Relaxed surfaces of Ti3WC4 (R-3m)

Miller indices refer to the conventional cell with roughly a = 3.1 Å, c = 30.2 Å. A slab's termination, or an adsorbate's site, needn't be the most stable one. Unless it was free, the lattice is the bulk crystal's, which may come from another functional.

A (01-18) slab (20 C, 15 Ti and 5 W atoms), relaxed in r2SCAN:
40
Lattice="3.0587 0 0 0 12.2743 0 0 0 23.4274" pbc="T T F"
C 1.529 7.772 7.316
C 1.529 10.793 7.342
C 1.529 1.612 7.361
C 1.529 4.685 7.373
Ti 0 0.087 7.47
Ti 0 3.146 7.471
Ti 0 6.223 7.474
W 0 9.294 7.553
C 0 0.082 9.528
C 0 3.155 9.537
C 0 6.22 9.536
C 0 9.316 9.521
Ti 1.529 1.626 9.577
Ti 1.529 4.678 9.56
W 1.529 7.738 9.584
Ti 1.529 10.87 9.613
Ti 0 0.079 11.714
C 1.529 1.612 11.707
Ti 0 3.141 11.732
C 1.529 4.685 11.705
W 0 6.216 11.714
C 1.529 7.747 11.722
Ti 0 9.291 11.695
C 1.529 10.82 11.72
Ti 1.529 1.562 13.815
W 1.529 4.694 13.843
C 0 0.076 13.9
C 0 3.116 13.906
C 0 6.212 13.892
Ti 1.529 7.755 13.868
C 0 9.277 13.89
Ti 1.529 10.806 13.851
W 0 3.138 15.874
Ti 0 0.071 15.957
Ti 0 6.21 15.953
Ti 0 9.287 15.957
C 1.529 1.64 16.086
C 1.529 4.66 16.111
C 1.529 7.747 16.055
C 1.529 10.82 16.067
